Relaxed crystal structures

CaMn2O4 (Pnma), relaxed in r2SCAN+U:
{"group": "Pnma", "cell": {"a": 9.496, "b": 2.893, "c": 11.078}, "sites": [["Ca", "4c", 0.7592, 0.25, 0.6584], ["Mn", "4c", 0.404, 0.25, 0.0959], ["Mn", "4c", 0.4467, 0.25, 0.6209], ["O", "4c", 0.1784, 0.25, 0.1727], ["O", "4c", 0.1303, 0.25, 0.4796], ["O", "4c", 0.5513, 0.25, 0.7979], ["O", "4c", 0.4213, 0.25, 0.4178]]}

CaMnAlO4 (Pnma), relaxed in r2SCAN+U:
{"group": "Pnma", "cell": {"a": 8.882, "b": 2.884, "c": 11.025}, "sites": [["Ca", "4c", 0.7573, 0.25, 0.6572], ["Al", "4c", 0.4225, 0.25, 0.0978], ["Mn", "4c", 0.429, 0.25, 0.6169], ["O", "4c", 0.212, 0.25, 0.1586], ["O", "4c", 0.1195, 0.25, 0.4803], ["O", "4c", 0.5269, 0.25, 0.8012], ["O", "4c", 0.4288, 0.25, 0.4151]]}

NaCa3Mn8O16 (Pm), relaxed in r2SCAN+U:
{"group": "Pm", "cell": {"a": 9.284, "b": 2.886, "c": 11.147, "beta": 91.15}, "sites": [["Na", "1a", 0.7552, 0, 0.6582], ["Ca", "1b", 0.7335, 0.5, 0.1576], ["Ca", "1b", 0.241, 0.5, 0.3385], ["Ca", "1a", 0.2537, 0, 0.8451], ["Mn", "1a", 0.4049, 0, 0.0975], ["Mn", "1b", 0.0957, 0.5, 0.5966], ["Mn", "1b", 0.585, 0.5, 0.8989], ["Mn", "1a", 0.9117, 0, 0.4064], ["Mn", "1a", 0.437, 0, 0.6176], ["Mn", "1b", 0.0523, 0.5, 0.1184], ["Mn", "1b", 0.5574, 0.5, 0.3837], ["Mn", "1a", 0.9313, 0, 0.8794], ["O", "1a", 0.18, 0, 0.173], ["O", "1b", 0.2964, 0.5, 0.6616], ["O", "1b", 0.8059, 0.5, 0.8333], ["O", "1a", 0.6872, 0, 0.3369], ["O", "1a", 0.1382, 0, 0.4861], ["O", "1b", 0.3587, 0.5, 0.9856], ["O", "1b", 0.902, 0.5, 0.527], ["O", "1a", 0.6254, 0, 0.0159], ["O", "1a", 0.5136, 0, 0.801], ["O", "1b", 0.9566, 0.5, 0.3007], ["O", "1b", 0.4615, 0.5, 0.2014], ["O", "1a", 0.052, 0, 0.6981], ["O", "1a", 0.4196, 0, 0.4117], ["O", "1b", 0.0695, 0.5, 0.9153], ["O", "1b", 0.5659, 0.5, 0.5812], ["O", "1a", 0.9166, 0, 0.084]]}

CaMgMnO4 (Pmc21), relaxed in r2SCAN+U:
{"group": "Pmc2_1", "cell": {"a": 2.959, "b": 10.625, "c": 9.083}, "sites": [["Ca", "2a", 0, 0.402, 0.757], ["Ca", "2b", 0.5, 0.0886, 0.2394], ["Mg", "2a", 0, 0.8504, 0.4232], ["Mg", "2a", 0, 0.3611, 0.4289], ["Mn", "2b", 0.5, 0.6449, 0.5886], ["Mn", "2b", 0.5, 0.1369, 0.5574], ["O", "2a", 0, 0.9038, 0.1946], ["O", "2a", 0, 0.2382, 0.1337], ["O", "2a", 0, 0.5386, 0.5352], ["O", "2a", 0, 0.1666, 0.4222], ["O", "2b", 0.5, 0.5806, 0.7854], ["O", "2b", 0.5, 0.2827, 0.8985], ["O", "2b", 0.5, 0.9695, 0.4861], ["O", "2b", 0.5, 0.3113, 0.5836]]}

CaMnGaO4 (Pmc21), relaxed in r2SCAN+U:
{"group": "Pmc2_1", "cell": {"a": 2.924, "b": 10.858, "c": 9.308}, "sites": [["Ca", "2a", 0, 0.4062, 0.759], ["Ca", "2b", 0.5, 0.0921, 0.2407], ["Mn", "2a", 0, 0.8485, 0.4154], ["Mn", "2a", 0, 0.3617, 0.4389], ["Ga", "2b", 0.5, 0.6484, 0.5933], ["Ga", "2b", 0.5, 0.1309, 0.5565], ["O", "2a", 0, 0.9162, 0.1888], ["O", "2a", 0, 0.2329, 0.1312], ["O", "2a", 0, 0.5392, 0.5457], ["O", "2a", 0, 0.1648, 0.4186], ["O", "2b", 0.5, 0.584, 0.8099], ["O", "2b", 0.5, 0.2735, 0.883], ["O", "2b", 0.5, 0.9555, 0.4668], ["O", "2b", 0.5, 0.3194, 0.5772]]}

CaNiMnO4 (Pmc21), relaxed in r2SCAN+U:
{"group": "Pmc2_1", "cell": {"a": 2.953, "b": 10.604, "c": 9.043}, "sites": [["Ca", "2a", 0, 0.404, 0.757], ["Ca", "2b", 0.5, 0.086, 0.2366], ["Ni", "2a", 0, 0.8502, 0.4189], ["Ni", "2a", 0, 0.3637, 0.4324], ["Mn", "2b", 0.5, 0.6477, 0.5881], ["Mn", "2b", 0.5, 0.1387, 0.5537], ["O", "2a", 0, 0.9047, 0.1889], ["O", "2a", 0, 0.2353, 0.1298], ["O", "2a", 0, 0.5409, 0.5337], ["O", "2a", 0, 0.1696, 0.4183], ["O", "2b", 0.5, 0.5821, 0.7849], ["O", "2b", 0.5, 0.2818, 0.8954], ["O", "2b", 0.5, 0.9714, 0.4784], ["O", "2b", 0.5, 0.3135, 0.5836]]}

CaMnHfO4 (Pmc21), relaxed in r2SCAN+U:
{"group": "Pmc2_1", "cell": {"a": 3.163, "b": 11.211, "c": 9.567}, "sites": [["Ca", "2a", 0, 0.3982, 0.755], ["Ca", "2b", 0.5, 0.0969, 0.2415], ["Mn", "2a", 0, 0.857, 0.4214], ["Mn", "2a", 0, 0.365, 0.4247], ["Hf", "2b", 0.5, 0.6406, 0.5857], ["Hf", "2b", 0.5, 0.1374, 0.5676], ["O", "2a", 0, 0.9182, 0.2015], ["O", "2a", 0, 0.2348, 0.1396], ["O", "2a", 0, 0.5346, 0.532], ["O", "2a", 0, 0.1654, 0.4212], ["O", "2b", 0.5, 0.568, 0.7862], ["O", "2b", 0.5, 0.2846, 0.8884], ["O", "2b", 0.5, 0.967, 0.4886], ["O", "2b", 0.5, 0.3172, 0.5884]]}

SrCa3Mn8O16 (Pm), relaxed in r2SCAN+U:
{"group": "Pm", "cell": {"a": 9.536, "b": 2.904, "c": 11.177, "beta": 90.03}, "sites": [["Sr", "1a", 0.7621, 0, 0.6604], ["Ca", "1b", 0.7417, 0.5, 0.1571], ["Ca", "1b", 0.2413, 0.5, 0.3414], ["Ca", "1a", 0.2611, 0, 0.8425], ["Mn", "1a", 0.4032, 0, 0.097], ["Mn", "1b", 0.0965, 0.5, 0.5952], ["Mn", "1b", 0.5922, 0.5, 0.9074], ["Mn", "1a", 0.9075, 0, 0.3988], ["Mn", "1a", 0.4406, 0, 0.6188], ["Mn", "1b", 0.0553, 0.5, 0.1217], ["Mn", "1b", 0.5525, 0.5, 0.3763], ["Mn", "1a", 0.9496, 0, 0.8858], ["O", "1a", 0.1792, 0, 0.1733], ["O", "1b", 0.3179, 0.5, 0.6728], ["O", "1b", 0.8236, 0.5, 0.8413], ["O", "1a", 0.6778, 0, 0.3252], ["O", "1a", 0.1323, 0, 0.4798], ["O", "1b", 0.3696, 0.5, 0.9814], ["O", "1b", 0.8739, 0.5, 0.5116], ["O", "1a", 0.6285, 0, 0.0224], ["O", "1a", 0.545, 0, 0.802], ["O", "1b", 0.9512, 0.5, 0.294], ["O", "1b", 0.4475, 0.5, 0.202], ["O", "1a", 0.0479, 0, 0.7003], ["O", "1a", 0.421, 0, 0.4148], ["O", "1b", 0.0827, 0.5, 0.9186], ["O", "1b", 0.5694, 0.5, 0.5798], ["O", "1a", 0.9239, 0, 0.0827]]}

SrCa3Mn8O16 (Pm), relaxed in HSEsol:
{"group": "Pm", "cell": {"a": 9.432, "b": 2.861, "c": 11.063, "beta": 90.01}, "sites": [["Sr", "1a", 0.7621, 0, 0.6607], ["Ca", "1b", 0.7417, 0.5, 0.1572], ["Ca", "1b", 0.2415, 0.5, 0.3413], ["Ca", "1a", 0.2609, 0, 0.8424], ["Mn", "1a", 0.4034, 0, 0.0969], ["Mn", "1b", 0.0962, 0.5, 0.5952], ["Mn", "1b", 0.5921, 0.5, 0.9073], ["Mn", "1a", 0.9078, 0, 0.399], ["Mn", "1a", 0.441, 0, 0.6189], ["Mn", "1b", 0.0552, 0.5, 0.1218], ["Mn", "1b", 0.5525, 0.5, 0.3762], ["Mn", "1a", 0.9495, 0, 0.8861], ["O", "1a", 0.1785, 0, 0.1729], ["O", "1b", 0.3189, 0.5, 0.6725], ["O", "1b", 0.8243, 0.5, 0.8416], ["O", "1a", 0.6769, 0, 0.3255], ["O", "1a", 0.1323, 0, 0.4805], ["O", "1b", 0.3696, 0.5, 0.9821], ["O", "1b", 0.8737, 0.5, 0.5112], ["O", "1a", 0.6285, 0, 0.0217], ["O", "1a", 0.5455, 0, 0.8027], ["O", "1b", 0.9516, 0.5, 0.295], ["O", "1b", 0.4475, 0.5, 0.2013], ["O", "1a", 0.0478, 0, 0.6995], ["O", "1a", 0.4218, 0, 0.4146], ["O", "1b", 0.082, 0.5, 0.9183], ["O", "1b", 0.5692, 0.5, 0.5804], ["O", "1a", 0.9245, 0, 0.0833]]}

SrCa3Mn8O16 (Pm), relaxed in r2SCAN+U:
{"group": "Pm", "cell": {"a": 3.196, "b": 9.749, "c": 10.049, "beta": 90.04}, "sites": [["Sr", "1a", 0.1903, 0, 0.1479], ["Ca", "1b", 0.8196, 0.5, 0.8504], ["Ca", "1a", 0.8189, 0, 0.6482], ["Ca", "1b", 0.1711, 0.5, 0.351], ["Mn", "2c", 0.2982, 0.3198, 0.6131], ["Mn", "2c", 0.7034, 0.1832, 0.3922], ["Mn", "2c", 0.6991, 0.3209, 0.1101], ["Mn", "2c", 0.2973, 0.1839, 0.8845], ["O", "1a", 0.3085, 0, 0.8152], ["O", "1b", 0.6797, 0.5, 0.1844], ["O", "1a", 0.7019, 0, 0.3302], ["O", "1b", 0.31, 0.5, 0.6852], ["O", "2c", 0.302, 0.1443, 0.53], ["O", "2c", 0.6913, 0.3595, 0.473], ["O", "2c", 0.7061, 0.1483, 0.0201], ["O", "2c", 0.3015, 0.3596, 0.9707], ["O", "2c", 0.0719, 0.2522, 0.2503], ["O", "2c", 0.9087, 0.2518, 0.7487]]}

SrCa3Mn8O16 (P21/m), relaxed in r2SCAN+U:
{"group": "P2_1/m", "cell": {"a": 6.415, "b": 9.743, "c": 10.046, "beta": 90.12}, "sites": [["Sr", "2e", 0.092, 0.25, 0.1464], ["Ca", "2e", 0.5915, 0.25, 0.1507], ["Ca", "2e", 0.4128, 0.25, 0.647], ["Ca", "2e", 0.9133, 0.25, 0.6505], ["Mn", "4f", 0.3533, 0.4318, 0.3889], ["Mn", "4f", 0.8487, 0.4317, 0.3902], ["Mn", "4f", 0.16, 0.4329, 0.884], ["Mn", "4f", 0.6435, 0.4304, 0.8891], ["O", "2e", 0.1604, 0.25, 0.8157], ["O", "2e", 0.6566, 0.25, 0.8147], ["O", "2e", 0.3568, 0.25, 0.3221], ["O", "2e", 0.8381, 0.25, 0.3221], ["O", "4f", 0.1538, 0.3922, 0.5267], ["O", "4f", 0.6525, 0.3924, 0.5299], ["O", "4f", 0.3594, 0.3939, 0.0236], ["O", "4f", 0.8389, 0.3942, 0.028], ["O", "4f", 0.0352, 0.5014, 0.2514], ["O", "4f", 0.5437, 0.5001, 0.2507]]}
